Relaxed point defects in SnNa2O3 (C2/c)

Each is one defect in a periodic cell, named by the atoms that it adds and removes. Nearby atoms may have rearranged, and its site needn't be the most stable one. Unless it was free, the lattice is the bulk crystal's, which may come from another functional.

O in place of one Na atom (Na23O37Sn12, charge +3), loosely relaxed in r2SCAN:
72
Lattice="-8.2951 -4.7935 0.0127 -8.2951 4.7935 0.0127 1.8611 0 -10.8729" pbc="T T T"
Na -7.696 -2.445 -10.807
Na -5.036 -0.616 -10.772
Na -7.878 0.754 -10.833
O -11.816 1.006 -9.918
O -5.894 -2.127 -9.251
O -8.683 -0.941 -9.306
O -3.141 -0.931 -9.337
O -0.648 0.82 -9.329
O -8.661 2.594 -9.282
O -3.144 2.621 -9.339
O -6.208 0.811 -9.241
O -5.901 3.784 -9.238
Na -6.875 -3.968 -8.204
Sn -9.668 -2.389 -8.167
Sn -1.352 -0.759 -8.158
Sn -4.197 -2.217 -8.106
Sn -12.513 -0.952 -8.072
Sn -6.969 -0.753 -8.095
Na -9.678 0.822 -8.137
Na -4.165 0.827 -8.145
Sn -6.952 2.387 -8.101
O -13.033 0.819 -7.202
O -7.941 -2.221 -6.979
O -10.717 -0.932 -7.037
O -2.135 0.819 -7.036
O -10.718 2.574 -7.048
O -7.925 3.858 -6.952
O -5.197 -0.911 -6.916
O -7.701 0.809 -6.941
O -5.204 2.522 -6.906
Na -0.425 0.737 -5.477
Na -11.426 0.772 -5.475
Na -6.032 -2.356 -5.36
Na -8.853 -0.752 -5.421
Na -3.298 -0.744 -5.443
Na -5.933 0.747 -5.418
Na -8.762 2.386 -5.398
Na -3.219 2.369 -5.45
Na -6.152 3.946 -5.372
O -9.644 -2.604 -3.943
O -12.632 -0.881 -3.93
O -1.563 -0.833 -3.902
O -4.081 0.882 -3.913
O -4.072 -2.612 -3.83
O -7.104 -0.867 -3.799
O -9.593 0.913 -3.844
O -6.834 2.189 -3.846
O -6.76 -3.764 -3.679
Sn -8.006 -2.4 -2.76
Sn -13.246 0.657 -2.76
Sn -2.339 0.741 -2.756
Sn -5.065 2.295 -2.756
Na -10.605 -0.855 -2.714
Na -5.062 -0.834 -2.713
Sn -7.834 0.768 -2.678
Sn -10.563 2.387 -2.713
Na -7.817 3.985 -2.639
O -8.893 -3.83 -1.615
O -11.626 -2.615 -1.603
O -14.01 -0.855 -1.6
O -3.022 -0.838 -1.579
O -8.547 -0.855 -1.514
O -11.596 0.924 -1.533
O -6.082 0.914 -1.538
O -8.846 2.19 -1.538
O -5.968 -2.784 -0.982
Na -12.263 -0.886 -0.076
Na -3.859 -2.23 -0.002
Na -4.217 0.766 -0.022
O -14.623 1.105 -0.008
Na -6.896 2.519 -0.045
Na -9.465 4.114 0.011

O in place of one Na atom (Na23O37Sn12, charge -1), loosely relaxed in r2SCAN:
72
Lattice="-8.2951 -4.7935 0.0127 -8.2951 4.7935 0.0127 1.8611 0 -10.8729" pbc="T T T"
Na 0.564 -0.732 -10.858
Na -7.897 0.764 -10.853
O -6.118 0.882 -9.375
O -3.119 2.588 -9.381
O -5.847 -2.202 -9.328
O -8.613 -0.938 -9.321
O -3.078 -0.937 -9.327
O -11.636 0.836 -9.347
O -0.604 0.821 -9.339
O -8.619 2.589 -9.298
O -5.876 3.895 -9.333
Sn -9.697 -2.396 -8.235
Sn -12.387 -0.755 -8.195
Sn -1.334 -0.772 -8.155
Sn -6.782 -0.693 -8.226
Na -4.096 0.851 -8.171
Sn -4.102 -2.376 -8.15
Na -9.618 0.816 -8.124
Sn -6.859 2.445 -8.15
Na -6.854 -3.92 -8.022
O -7.912 -2.086 -7.175
O -5.071 -0.873 -7.077
O -10.631 -0.979 -7.024
O -13.03 0.798 -7.043
O -7.564 0.824 -7.024
O -2.066 0.84 -7.033
O -10.642 2.597 -6.99
O -5.112 2.636 -7.036
O -7.898 3.829 -6.981
O -7.325 -2.797 -5.999
Na -14.348 -0.289 -5.518
Na -3.295 2.401 -5.463
Na -8.713 -0.97 -5.376
Na -3.436 -0.918 -5.373
Na -5.959 0.568 -5.365
Na -11.426 0.756 -5.4
Na -8.654 2.34 -5.403
Na -0.515 0.572 -5.309
O -12.637 -0.809 -3.866
O -4.063 0.929 -3.875
O -9.61 -2.594 -3.826
O -4.009 -2.613 -3.805
O -7.118 -0.778 -3.774
O -1.596 -0.835 -3.845
O -9.582 0.938 -3.84
O -6.836 2.177 -3.83
O -6.852 -3.932 -3.726
Sn -7.818 -2.424 -2.72
Na -10.6 -0.828 -2.699
Na -5.078 -0.847 -2.741
Sn -13.371 0.775 -2.684
Sn -7.846 0.766 -2.65
Sn -2.312 0.773 -2.692
Sn -10.588 2.369 -2.667
Sn -5.08 2.392 -2.731
Na -7.836 3.945 -2.663
O -11.626 -2.585 -1.55
O -8.854 -3.856 -1.516
O -6.06 -2.561 -1.526
O -14.077 -0.833 -1.513
O -8.579 -0.837 -1.5
O -3.037 -0.821 -1.527
O -11.599 0.922 -1.498
O -6.064 0.948 -1.519
O -8.848 2.213 -1.509
Na -6.977 -4.017 0.004
Na -9.636 -2.388 0.006
Na -6.781 -0.777 -0.037
Na -12.343 -0.746 -0.022
Na -4.213 0.729 -0.033
Na -12.432 2.392 0.02
Na -6.898 2.422 -0.005

O in place of one Na atom (Na23O37Sn12, charge -3), loosely relaxed in r2SCAN:
72
Lattice="-8.2951 -4.7935 0.0127 -8.2951 4.7935 0.0127 1.8611 0 -10.8729" pbc="T T T"
Na -10.422 -0.758 -10.853
Na 0.544 -0.691 -10.851
Na -7.874 0.758 -10.854
Na -5.013 2.404 -10.828
O -8.668 -0.846 -9.464
O -5.87 -2.195 -9.375
O -3.111 -0.928 -9.359
O -0.647 0.809 -9.392
O -11.677 0.861 -9.353
O -3.152 2.605 -9.365
O -6.166 0.888 -9.331
O -8.648 2.612 -9.288
O -5.906 3.902 -9.328
Sn -9.691 -2.347 -8.282
Sn -4.154 -2.345 -8.18
Sn -12.423 -0.732 -8.187
Sn -6.883 -0.737 -8.227
Sn -1.378 -0.735 -8.174
Na -4.141 0.865 -8.187
Na -6.892 -3.891 -8.061
Na -9.651 0.849 -8.129
Sn -6.893 2.461 -8.128
O -7.995 -2.123 -7.305
O -5.12 -0.857 -7.109
O -13.079 0.836 -7.055
O -2.129 0.866 -7.088
O -10.681 -0.93 -7.046
O -7.612 0.852 -7.016
O -10.69 2.627 -7.012
O -5.143 2.651 -7.027
O -7.931 3.888 -6.995
Na -8.542 -0.958 -5.463
Na -0.544 0.714 -5.459
Na -11.548 -2.366 -5.412
Na -14.378 -0.001 -5.396
Na -11.4 0.739 -5.393
Na -5.945 0.675 -5.372
Na -3.498 -0.943 -5.349
Na -8.598 2.438 -5.322
O -7.181 -2.72 -5.081
O -9.693 -2.588 -3.876
O -1.591 -0.844 -3.874
O -4.062 0.919 -3.863
O -3.973 -2.667 -3.78
O -12.533 -0.85 -3.805
O -7.002 -0.568 -3.78
O -9.558 0.976 -3.835
O -6.822 2.223 -3.752
O -15.024 0.419 -3.362
Sn -7.626 -2.514 -3.155
Na -5.038 -0.843 -2.751
Na -10.517 -0.854 -2.703
Sn -2.268 0.787 -2.708
Sn -10.567 2.369 -2.665
Sn -5.057 2.383 -2.686
Sn -13.27 0.706 -2.567
Sn -7.829 0.768 -2.597
Na -7.905 3.832 -2.5
O -8.843 -3.868 -1.572
O -5.989 -2.533 -1.587
O -8.543 -0.868 -1.575
O -11.589 -2.612 -1.526
O -3.019 -0.832 -1.535
O -6.037 0.946 -1.45
O -11.523 0.914 -1.441
O -8.865 2.194 -1.444
O -13.957 -0.926 -1.345
Na -6.988 -3.992 -0.108
Na -9.596 -2.332 -0.118
Na -6.79 -0.86 -0.13
Na -4.218 0.728 -0.051
Na -12.421 2.405 0.011

O in place of one Na atom (Na23O37Sn12, charge +2, atomic moments summing to 0.9 μB), loosely relaxed in r2SCAN:
72
Lattice="-8.2951 -4.7935 0.0127 -8.2951 4.7935 0.0127 1.8611 0 -10.8729" pbc="T T T"
Na -7.612 4.109 -10.857
Na -7.691 -2.446 -10.802
Na -5.045 -0.617 -10.766
Na -7.881 0.75 -10.837
O -11.846 0.998 -9.917
O -8.692 -0.936 -9.301
O -3.14 -0.918 -9.332
O -0.646 0.827 -9.328
O -8.671 2.599 -9.284
O -3.142 2.622 -9.332
O -5.908 -2.107 -9.229
O -6.21 0.82 -9.247
O -5.909 3.792 -9.237
Na -6.875 -3.961 -8.204
Sn -9.674 -2.389 -8.158
Sn -1.366 -0.749 -8.157
Sn -4.206 -2.206 -8.113
Sn -12.516 -0.935 -8.085
Sn -6.966 -0.743 -8.09
Na -9.681 0.829 -8.131
Na -4.164 0.838 -8.148
Sn -6.954 2.389 -8.108
O -13.038 0.829 -7.189
O -7.947 -2.213 -6.971
O -10.722 -0.922 -7.036
O -2.137 0.825 -7.024
O -10.725 2.578 -7.046
O -7.93 3.863 -6.958
O -5.186 -0.895 -6.897
O -7.706 0.822 -6.937
O -5.201 2.533 -6.911
Na -0.421 0.743 -5.483
Na -11.436 0.763 -5.471
Na -6.026 -2.356 -5.364
Na -8.849 -0.749 -5.417
Na -3.286 -0.737 -5.438
Na -5.924 0.755 -5.426
Na -8.757 2.385 -5.399
Na -3.214 2.369 -5.447
Na -6.149 3.938 -5.371
O -12.606 -0.881 -3.957
O -9.626 -2.607 -3.94
O -1.556 -0.845 -3.896
O -9.587 0.909 -3.853
O -4.07 0.876 -3.915
O -6.829 2.177 -3.857
O -4.072 -2.622 -3.829
O -7.097 -0.878 -3.798
O -6.754 -3.774 -3.696
Sn -13.241 0.634 -2.753
Sn -2.329 0.736 -2.752
Sn -5.056 2.301 -2.761
Sn -7.987 -2.416 -2.743
Na -10.59 -0.863 -2.714
Na -5.053 -0.839 -2.717
Sn -7.832 0.766 -2.685
Sn -10.561 2.37 -2.709
Na -7.809 3.979 -2.637
O -8.886 -3.844 -1.61
O -11.613 -2.622 -1.601
O -14.004 -0.883 -1.621
O -3.019 -0.846 -1.573
O -8.542 -0.856 -1.52
O -11.588 0.916 -1.537
O -6.077 0.905 -1.542
O -8.84 2.187 -1.536
O -5.999 -2.782 -0.999
Na -12.284 -0.882 -0.081
O -6.368 -3.68 -0.021
Na -3.89 -2.243 -0.005
Na -4.216 0.766 -0.022
Na -6.891 2.527 -0.047

O in place of one Na atom (Na23O37Sn12, charge -2, atomic moments summing to 0.9 μB), loosely relaxed in r2SCAN:
72
Lattice="-8.2951 -4.7935 0.0127 -8.2951 4.7935 0.0127 1.8611 0 -10.8729" pbc="T T T"
Na 0.556 -0.689 -10.846
Na -7.885 0.766 -10.845
Na -5.012 2.404 -10.835
O -5.872 -2.194 -9.35
O -8.658 -0.872 -9.426
O -3.112 -0.922 -9.353
O -0.634 0.824 -9.362
O -11.676 0.86 -9.354
O -3.131 2.603 -9.359
O -6.162 0.872 -9.329
O -8.642 2.614 -9.297
O -5.896 3.893 -9.332
Sn -4.14 -2.35 -8.163
Sn -9.672 -2.339 -8.241
Sn -12.412 -0.739 -8.19
Sn -6.884 -0.741 -8.197
Sn -1.375 -0.75 -8.169
Na -4.131 0.862 -8.173
Na -9.649 0.848 -8.133
Sn -6.892 2.453 -8.139
Na -6.886 -3.896 -8.039
O -7.977 -2.12 -7.194
O -5.124 -0.872 -7.083
O -13.08 0.821 -7.051
O -2.105 0.863 -7.069
O -10.673 -0.928 -7.029
O -7.614 0.851 -7.009
O -10.678 2.621 -7.001
O -5.145 2.648 -7.021
O -7.921 3.877 -6.988
Na -3.251 2.419 -5.45
Na -8.643 -0.915 -5.434
Na -3.476 -0.924 -5.366
Na -14.326 -0.292 -5.449
Na -5.947 0.671 -5.385
Na -0.505 0.673 -5.446
Na -11.423 0.761 -5.407
Na -8.641 2.409 -5.358
O -7.038 -2.84 -5.03
O -9.628 -2.58 -3.893
O -1.583 -0.83 -3.867
O -4.049 0.933 -3.876
O -3.985 -2.637 -3.794
O -12.561 -0.834 -3.824
O -7.058 -0.63 -3.809
O -9.565 0.974 -3.831
O -6.816 2.222 -3.786
O -6.781 -4.268 -3.516
Sn -7.703 -2.454 -2.991
Na -5.048 -0.829 -2.762
Na -10.534 -0.841 -2.705
Sn -2.272 0.793 -2.718
Sn -10.579 2.38 -2.668
Sn -5.056 2.382 -2.702
Sn -13.292 0.741 -2.626
Sn -7.825 0.78 -2.626
Na -7.874 3.868 -2.537
O -8.826 -3.83 -1.588
O -6.03 -2.539 -1.609
O -8.536 -0.867 -1.582
O -11.59 -2.595 -1.546
O -3.01 -0.81 -1.539
O -11.549 0.923 -1.464
O -6.043 0.951 -1.481
O -8.855 2.199 -1.47
O -13.997 -0.874 -1.426
Na -6.986 -3.99 -0.067
Na -9.608 -2.344 -0.074
Na -6.801 -0.821 -0.087
Na -4.127 -2.384 0.003
Na -12.308 -0.749 0.012
Na -4.209 0.75 -0.036

O in place of one Sn atom (Na24O37Sn11, charge -2, atomic moments summing to 1.8 μB), loosely relaxed in r2SCAN:
72
Lattice="-8.2951 -4.7935 0.0127 -8.2951 4.7935 0.0127 1.8611 0 -10.8729" pbc="T T T"
Na -2.404 0.744 -10.865
Na -5.079 2.436 -10.858
Na -13.371 0.748 -10.836
Na -10.606 2.359 -10.793
Na -7.737 4.044 -10.808
Na -7.642 -2.351 -10.672
Na -7.9 0.671 -10.697
Na -5.145 -0.627 -10.632
O -8.918 -1.018 -9.45
O -5.718 -2.423 -9.423
O -6.097 1.042 -9.449
O -3.109 -0.92 -9.308
O -11.639 0.779 -9.258
O -0.644 0.804 -9.341
O -3.258 2.537 -9.336
O -8.687 2.597 -9.314
O -5.913 3.92 -9.29
Sn -9.771 -2.372 -8.291
Na -6.882 -3.919 -8.193
Sn -4.166 -2.379 -8.158
Sn -1.358 -0.782 -8.151
Na -9.569 0.754 -8.159
Na -4.268 0.756 -8.152
Sn -6.904 2.326 -8.166
Sn -12.471 -0.77 -8.138
O -7.115 -1.326 -7.439
O -10.674 -0.973 -6.986
O -2.068 0.866 -7.018
O -10.651 2.577 -6.987
O -5.135 2.589 -6.972
O -7.905 3.922 -6.995
O -7.942 -2.298 -6.865
O -13.163 0.803 -6.931
O -4.887 -0.998 -6.805
O -7.757 1.064 -6.807
Na -5.932 0.694 -5.561
Na -8.752 -0.584 -5.545
Na -11.401 0.783 -5.475
Na -3.225 2.375 -5.486
Na -6.065 4.032 -5.485
Na -5.897 -2.399 -5.426
Na -3.211 -0.751 -5.408
Na -0.396 0.735 -5.423
Na -8.761 2.476 -5.41
O -6.829 -3.85 -3.899
O -4.032 -2.588 -3.861
O -12.626 -0.819 -3.877
O -7.109 -0.819 -3.876
O -4.045 0.933 -3.889
O -9.593 0.951 -3.862
O -6.821 2.207 -3.864
O -9.581 -2.595 -3.845
O -1.557 -0.807 -3.845
Sn -7.829 -2.404 -2.702
Na -10.592 -0.825 -2.684
Na -5.075 -0.822 -2.703
Sn -13.359 0.766 -2.722
Sn -7.834 0.774 -2.703
Sn -2.303 0.787 -2.689
Sn -10.594 2.379 -2.675
Sn -5.072 2.376 -2.741
Na -7.835 3.975 -2.699
O -11.64 -2.589 -1.571
O -6.068 -2.606 -1.6
O -14.108 -0.818 -1.58
O -8.551 -0.817 -1.553
O -3.035 -0.814 -1.551
O -6.079 0.95 -1.566
O -8.853 2.207 -1.561
O -8.842 -3.839 -1.529
O -11.62 0.942 -1.54
Na -12.442 -0.771 -0.008

O in place of one Sn atom (Na24O37Sn11, charge -4), loosely relaxed in r2SCAN:
72
Lattice="-8.2951 -4.7935 0.0127 -8.2951 4.7935 0.0127 1.8611 0 -10.8729" pbc="T T T"
Na -2.344 -2.33 -10.865
Na -7.763 -2.399 -10.767
Na -5.011 -0.818 -10.845
Na -10.515 -0.694 -10.838
Na -2.431 0.794 -10.782
Na -7.678 4.01 -10.663
Na -7.954 0.984 -10.609
Na -5.2 2.236 -10.627
O -6.106 0.517 -9.524
O -8.943 2.652 -9.473
O -5.712 4.06 -9.521
O -8.708 -0.95 -9.371
O -11.613 0.907 -9.359
O -0.658 0.86 -9.387
O -3.112 2.595 -9.393
O -5.905 -2.297 -9.303
O -3.212 -0.86 -9.314
Sn -12.432 -0.704 -8.283
Na -6.914 -4.111 -8.184
Sn -9.684 -2.383 -8.166
Sn -4.15 -2.334 -8.186
Sn -1.314 -0.788 -8.168
Sn -6.917 -0.693 -8.161
Na -9.567 0.899 -8.163
Na -4.344 0.93 -8.1
O -10.63 -0.879 -7.05
O -7.929 -2.328 -7.048
O -13.146 0.853 -7.021
O -2.216 0.867 -7.043
O -10.718 2.581 -6.997
O -5.143 -0.987 -6.946
O -5.939 2.069 -6.878
O -7.839 0.425 -6.813
O -4.619 2.792 -6.808
O -8.118 4.119 -6.835
Na -8.367 2.24 -5.777
Na -6.138 3.956 -5.689
Na -6.067 -2.522 -5.616
Na -11.382 0.806 -5.568
Na -8.871 -0.869 -5.454
Na -3.245 -0.699 -5.547
Na -0.484 0.807 -5.473
Na -11.391 -2.383 -5.387
Na -6.035 0.532 -5.395
O -6.848 -3.832 -3.892
O -4.058 -2.573 -3.9
O -12.631 -0.811 -3.872
O -9.602 0.956 -3.866
O -4.072 0.956 -3.859
O -9.618 -2.564 -3.838
O -7.118 -0.822 -3.84
O -1.604 -0.768 -3.838
O -6.848 2.198 -3.815
Sn -13.367 0.783 -2.762
Sn -7.85 -2.407 -2.726
Na -10.621 -0.792 -2.663
Na -5.078 -0.808 -2.735
Sn -7.868 0.784 -2.688
Sn -2.332 0.789 -2.679
Sn -10.604 2.404 -2.726
Sn -5.096 2.404 -2.726
Na -7.851 3.978 -2.715
O -8.853 -3.827 -1.553
O -11.641 -2.564 -1.555
O -6.082 -2.567 -1.615
O -14.095 -0.778 -1.592
O -8.586 -0.836 -1.586
O -3.065 -0.807 -1.571
O -11.639 0.977 -1.577
O -8.878 2.217 -1.558
O -6.095 0.954 -1.546
Na -6.944 -3.968 -0.016

O in place of one Sn atom (Na24O37Sn11, charge -3, atomic moments summing to 0.9 μB), loosely relaxed in r2SCAN:
72
Lattice="-8.2951 -4.7935 0.0127 -8.2951 4.7935 0.0127 1.8611 0 -10.8729" pbc="T T T"
Na -5.066 2.449 -10.851
Na 0.556 -0.725 -10.805
Na -13.345 0.747 -10.831
Na -2.408 0.762 -10.848
Na -10.599 2.341 -10.777
Na -7.9 0.663 -10.669
Na -7.603 -2.348 -10.645
Na -5.147 -0.622 -10.611
O -5.686 -2.442 -9.475
O -8.923 -1.017 -9.49
O -6.087 1.068 -9.464
O -0.64 0.802 -9.371
O -3.092 -0.914 -9.348
O -11.617 0.773 -9.262
O -3.247 2.537 -9.335
O -8.676 2.603 -9.336
O -5.913 3.933 -9.298
Sn -9.734 -2.368 -8.286
Na -6.885 -3.861 -8.183
Sn -4.186 -2.346 -8.162
Sn -1.36 -0.777 -8.166
Na -9.546 0.745 -8.164
Na -4.255 0.756 -8.155
Sn -6.903 2.337 -8.16
Sn -12.466 -0.762 -8.146
O -7.207 -1.334 -6.993
O -10.684 -0.965 -6.99
O -2.101 0.843 -7.036
O -10.605 2.552 -7.019
O -5.128 2.595 -6.977
O -7.903 3.955 -7.007
O -13.165 0.798 -6.936
O -8.134 -2.423 -6.818
O -4.811 -0.98 -6.823
O -7.777 1.116 -6.811
Na -5.981 0.577 -5.642
Na -5.885 -2.385 -5.464
Na -3.172 -0.75 -5.45
Na -8.773 -0.594 -5.531
Na -11.384 0.816 -5.525
Na -3.244 2.345 -5.534
Na -6.062 4.042 -5.513
Na -0.419 0.725 -5.418
Na -8.755 2.489 -5.427
O -6.827 -3.845 -3.897
O -4.025 -2.592 -3.866
O -12.625 -0.819 -3.887
O -4.04 0.928 -3.891
O -9.592 0.952 -3.86
O -6.823 2.204 -3.858
O -9.586 -2.589 -3.826
O -7.108 -0.816 -3.845
O -1.553 -0.809 -3.842
Sn -5.069 2.373 -2.76
Sn -7.83 -2.401 -2.695
Na -10.596 -0.823 -2.68
Na -5.07 -0.821 -2.71
Sn -13.354 0.763 -2.737
Sn -7.835 0.773 -2.697
Sn -2.305 0.788 -2.69
Sn -10.595 2.377 -2.679
Na -7.83 3.977 -2.703
O -11.648 -2.589 -1.579
O -6.057 -2.611 -1.613
O -14.104 -0.82 -1.592
O -3.033 -0.816 -1.559
O -6.075 0.956 -1.566
O -8.851 2.213 -1.565
O -8.839 -3.846 -1.531
O -8.558 -0.814 -1.544
O -11.621 0.94 -1.545
Na -12.452 -0.775 -0.004

O in place of one Sn atom (Na24O37Sn11, charge +1, atomic moments summing to 2.5 μB), loosely relaxed in r2SCAN:
72
Lattice="-8.2951 -4.7935 0.0127 -8.2951 4.7935 0.0127 1.8611 0 -10.8729" pbc="T T T"
Na -2.341 0.757 -10.86
Na -5.075 2.353 -10.837
Na -7.678 3.99 -10.803
O -6.036 0.58 -9.509
O -5.844 -2.236 -9.352
O -5.736 3.983 -9.404
O -8.646 -0.956 -9.335
O -3.035 -0.976 -9.304
O -11.675 0.837 -9.308
O -0.624 0.77 -9.259
O -3.085 2.585 -9.288
O -8.512 2.414 -9.036
Sn -4.125 -2.377 -8.151
Sn -6.872 -0.831 -8.245
Na -4.177 0.864 -8.171
Na -6.874 -4.046 -8.134
Sn -9.657 -2.379 -8.134
Sn -12.4 -0.763 -8.143
Na -9.744 0.771 -8.141
O -7.411 2.125 -8.137
Sn -1.395 -0.732 -8.045
O -7.697 1.012 -7.254
O -7.905 -2.11 -6.997
O -10.651 -0.931 -6.959
O -5.178 -0.904 -7.027
O -13.139 0.839 -6.992
O -10.688 2.594 -6.955
O -2.11 0.864 -6.937
O -4.946 2.625 -6.892
O -8.033 4.065 -6.802
Na -5.89 0.861 -5.509
Na -6.069 4.045 -5.458
Na -5.992 -2.361 -5.434
Na -3.325 -0.755 -5.379
Na -11.457 0.761 -5.391
Na -8.761 2.461 -5.374
Na -8.707 -3.996 -5.3
Na -11.449 -2.374 -5.341
Na -8.908 -0.829 -5.326
O -6.825 -3.832 -3.886
O -4.042 -2.567 -3.867
O -12.627 -0.81 -3.865
O -7.115 -0.803 -3.894
O -4.049 0.949 -3.869
O -9.584 0.954 -3.872
O -6.819 2.218 -3.888
O -9.597 -2.564 -3.825
O -1.582 -0.801 -3.846
Sn -7.826 -2.402 -2.71
Na -10.604 -0.815 -2.679
Na -5.065 -0.807 -2.75
Sn -13.359 0.79 -2.725
Sn -7.821 0.79 -2.719
Sn -2.308 0.778 -2.676
Sn -10.597 2.388 -2.687
Sn -5.07 2.384 -2.718
Na -7.827 3.976 -2.698
O -6.068 -2.564 -1.578
O -14.086 -0.801 -1.566
O -8.551 -0.811 -1.56
O -6.071 0.947 -1.557
O -8.829 -3.85 -1.534
O -11.617 -2.578 -1.53
O -3.022 -0.825 -1.504
O -11.607 0.947 -1.53
O -8.847 2.205 -1.542
Na -4.25 -2.398 -0.09
Na -6.758 -0.822 -0.105
Na -9.686 -2.42 -0.018
Na -12.385 -0.771 -0.01
Na -9.722 0.683 -0.046
Na -15.242 0.77 -0.049

Na in place of one O atom (Na25O35Sn12, charge +1), relaxed in r2SCAN:
72
Lattice="-8.2951 -4.7935 0.0127 -8.2951 4.7935 0.0127 1.8611 0 -10.8729" pbc="T T T"
Na -10.529 -0.726 -10.85
Na -2.327 0.779 -10.854
Na -7.883 0.817 -10.833
Na -5.032 2.375 -10.835
Na -6.792 -3.557 -9.942
O -8.629 -0.955 -9.336
O -3.105 -0.892 -9.341
O -11.709 0.836 -9.31
O -0.562 0.831 -9.272
O -6.13 0.869 -9.336
O -8.644 2.589 -9.298
O -3.107 2.613 -9.305
O -5.919 3.964 -9.311
Sn -1.372 -0.779 -8.151
Sn -6.899 2.413 -8.151
Sn -9.647 -2.356 -8.128
Sn -4.167 -2.322 -8.14
Sn -6.824 -0.778 -8.143
Sn -12.416 -0.745 -8.124
Na -9.653 0.828 -8.145
Na -4.111 0.853 -8.13
Na -6.934 -4.034 -7.613
O -7.919 -2.176 -6.96
O -10.663 -0.925 -6.971
O -7.603 0.799 -7.023
O -2.068 0.832 -7
O -10.7 2.592 -7.014
O -5.155 2.622 -7.023
O -5.096 -0.868 -6.883
O -13.135 0.83 -6.949
O -7.945 3.782 -6.933
Na -3.214 2.394 -5.454
Na -5.951 -2.324 -5.353
Na -8.796 -0.733 -5.429
Na -3.27 -0.745 -5.427
Na -0.436 0.722 -5.357
Na -11.424 0.774 -5.442
Na -5.901 0.762 -5.433
Na -8.756 2.361 -5.428
Na -6.066 3.962 -5.377
O -6.822 -3.849 -3.864
O -4.033 -2.578 -3.874
O -12.621 -0.823 -3.893
O -9.576 0.948 -3.872
O -4.038 0.938 -3.892
O -6.817 2.209 -3.881
O -9.561 -2.604 -3.797
O -7.098 -0.817 -3.843
O -1.551 -0.805 -3.848
Na -10.602 -0.801 -2.809
Sn -5.065 2.368 -2.75
Sn -7.808 -2.406 -2.68
Na -5.053 -0.818 -2.714
Sn -13.332 0.772 -2.744
Sn -7.821 0.788 -2.711
Sn -2.306 0.769 -2.699
Sn -10.588 2.379 -2.712
Na -7.823 3.973 -2.714
O -11.642 -2.58 -1.582
O -6.057 -2.6 -1.551
O -14.06 -0.838 -1.589
O -3.034 -0.821 -1.558
O -6.069 0.955 -1.555
O -8.838 2.218 -1.558
O -8.544 -0.795 -1.534
O -11.594 0.929 -1.545
O -8.843 -3.795 -1.405
Na -9.98 -2.011 -0.345
Na -14.961 0.514 -0.169
Na -9.626 3.859 -0.068
Na -4.151 -2.381 -0.003
Na -6.779 -0.661 -0.007

Na in place of one O atom (Na25O35Sn12, charge +3), loosely relaxed in r2SCAN:
72
Lattice="-8.2951 -4.7935 0.0127 -8.2951 4.7935 0.0127 1.8611 0 -10.8729" pbc="T T T"
Na -4.388 0.972 -10.029
O -5.886 3.766 -9.379
O -5.891 -2.12 -9.341
O -8.62 -0.963 -9.273
O -3.212 -0.846 -9.312
O -11.715 0.838 -9.332
O -0.648 0.83 -9.28
O -8.636 2.63 -9.263
O -3.158 2.569 -9.261
Na -6.918 -3.961 -8.159
Sn -4.133 -2.386 -8.165
Na -9.643 0.83 -8.158
Sn -9.715 -2.398 -8.113
Sn -12.413 -0.74 -8.147
Sn -1.427 -0.728 -8.137
Sn -6.967 2.646 -8.052
Sn -6.962 -0.989 -8.036
Na -4.117 0.836 -7.55
O -7.402 0.829 -7.303
O -5.192 -0.984 -6.98
O -10.681 -0.927 -6.984
O -13.197 0.828 -7.035
O -10.698 2.608 -7.025
O -5.2 2.655 -7.016
O -7.984 -2.27 -6.902
O -2.082 0.828 -6.935
O -7.975 3.927 -6.901
Na -8.682 -4.03 -5.389
Na -5.953 -2.417 -5.371
Na -14.35 -0.721 -5.369
Na -11.455 0.745 -5.419
Na -11.477 -2.321 -5.307
Na -8.925 -0.84 -5.303
Na -3.307 -0.834 -5.34
Na -5.995 0.707 -5.337
Na -8.814 2.487 -5.323
O -6.83 -3.859 -3.909
O -9.597 -2.585 -3.858
O -4.055 -2.586 -3.901
O -12.618 -0.828 -3.893
O -7.119 -0.814 -3.861
O -1.578 -0.826 -3.874
O -9.589 0.938 -3.868
O -4.082 0.933 -3.888
O -6.829 2.178 -3.822
Na -7.846 3.991 -2.814
Sn -7.841 -2.439 -2.741
Na -10.611 -0.824 -2.698
Na -5.074 -0.823 -2.738
Sn -13.351 0.765 -2.749
Sn -7.857 0.756 -2.683
Sn -2.306 0.768 -2.737
Sn -10.621 2.374 -2.713
Sn -5.058 2.389 -2.723
O -11.611 -2.587 -1.564
O -6.068 -2.618 -1.614
O -14.077 -0.788 -1.59
O -3.053 -0.825 -1.569
O -8.838 -3.875 -1.547
O -8.566 -0.835 -1.521
O -11.623 0.939 -1.548
O -8.896 2.184 -1.526
O -6.122 0.981 -1.426
Na -7.126 2.858 -0.43
Na -6.762 -1.141 -0.233
Na -6.968 -4.025 -0.064
Na -9.711 -2.384 -0.05
Na -9.891 0.682 -0.087
Na -3.984 0.657 -0.128
Na -12.399 -0.799 -0.024
Na -1.365 -0.747 -0.039
Na -12.434 2.389 -0.005
